Relaxed structures: In0.4375Ga0.5625P/GaAs on AlAs(110)

Each layer is strained to the substrate's lattice, and an alloy is one quasirandom cell.

A superlattice of the two layers (As32Ga50In14P32), relaxed in r2SCAN:
128
Lattice="8.0115 0 0 0 11.33 0 0 0 31.8312" pbc="T T T"
P 2.097 4.194 0.927
P 2.003 9.806 0.926
P 6.01 9.768 0.934
Ga 4.022 5.562 1.04
In 7.993 5.581 1.01
In 4.025 11.301 1.004
In 7.993 11.302 1.014
P 5.916 4.118 1.05
In 2.023 8.422 3.034
P 4.109 1.372 3.114
P 7.905 1.397 3.107
In 2.015 2.801 3.056
Ga 5.991 2.797 3.058
P 4.004 6.843 3.051
P 0.001 6.929 3.141
In 5.987 8.415 3.072
Ga 4.035 0.017 5.038
Ga 7.973 0.026 5.04
P 6.006 4.194 5
Ga 4.037 5.558 5.04
Ga 7.974 5.567 5.046
P 2.009 10.08 4.967
P 1.998 4.305 5.1
P 5.992 9.962 5.105
P 0.001 1.505 6.901
P 4.005 1.482 6.887
Ga 2.018 2.821 6.929
Ga 5.994 2.805 6.932
P 7.907 7.036 6.882
In 2.025 8.425 6.898
Ga 5.993 8.421 6.924
P 4.115 6.951 6.964
P 2.101 4.18 8.856
Ga 4.047 5.542 8.917
In 7.984 5.564 8.947
P 6.008 9.746 8.861
In 4.042 11.325 8.946
In 7.974 11.323 8.941
P 5.923 4.074 8.954
P 2.004 9.86 8.956
P 4.009 6.821 10.94
P 7.903 1.409 11.045
In 2.02 2.809 10.995
Ga 5.992 2.802 10.983
In 2.031 8.413 11.005
In 5.988 8.407 11.003
P 4.116 1.377 11.074
P 0.005 6.914 11.089
P 6.008 4.186 12.92
Ga 4.039 5.558 12.946
P 2.007 10.089 12.913
Ga 4.039 0.019 13.003
Ga 7.976 0.024 12.969
Ga 7.975 5.562 13.007
P 6.003 9.964 13.022
P 2.001 4.293 13.051
Ga 6.008 2.783 14.84
P 4.104 7.028 14.817
In 1.999 8.462 14.849
P 8.01 1.446 14.875
P 4.006 1.453 14.89
Ga 2.001 2.792 14.874
P 7.908 7.026 14.866
Ga 6.008 8.458 14.857
Ga 4.019 0.078 16.818
Ga 7.994 0.077 16.812
As 2.001 4.288 16.825
As 6.007 4.253 16.82
Ga 4.022 5.697 16.781
Ga 7.991 5.695 16.812
As 6.005 9.949 16.82
As 2.002 10.026 16.927
As 4.011 1.472 18.829
As 8.004 1.473 18.825
Ga 2.003 2.886 18.83
Ga 6.006 2.884 18.844
As 4.005 7.123 18.794
As 8.01 7.127 18.808
Ga 6.007 8.546 18.824
Ga 2.003 8.547 18.862
Ga 0 0.043 20.816
Ga 4.005 0.043 20.816
As 2.002 4.302 20.824
As 6.008 4.309 20.831
Ga 0.001 5.717 20.81
Ga 4.004 5.717 20.809
As 6.008 9.958 20.823
As 2.003 9.957 20.854
As 4.006 1.468 22.805
As 8.011 1.467 22.81
Ga 2.003 2.881 22.816
Ga 6.008 2.883 22.825
As 0 7.13 22.809
As 4.006 7.126 22.819
Ga 2.004 8.539 22.843
Ga 6.008 8.541 22.82
Ga 4.007 0.048 24.795
Ga 8.011 0.047 24.805
As 2.002 4.296 24.815
As 6.01 4.293 24.831
Ga 4.007 5.71 24.824
Ga 8.011 5.709 24.8
As 2.004 9.967 24.827
As 6.008 9.964 24.812
As 0.001 1.453 26.807
As 4.006 1.463 26.787
Ga 2.002 2.873 26.81
Ga 6.011 2.872 26.833
As -0.001 7.137 26.784
As 4.007 7.138 26.822
Ga 2.003 8.548 26.821
Ga 6.01 8.55 26.814
Ga 0.002 0.043 28.811
Ga 4.006 0.039 28.769
As 2.003 4.311 28.79
As 6.01 4.309 28.827
Ga 0 5.714 28.767
Ga 4.007 5.712 28.817
As 2.011 9.95 28.829
As 6.003 9.956 28.823
As 4.007 1.495 30.719
As 0 7.136 30.74
As 0.002 1.532 30.755
Ga 2.024 2.907 30.791
Ga 5.99 2.903 30.841
Ga 2.026 8.502 30.815
Ga 5.993 8.499 30.801
As 4.015 7.049 30.872
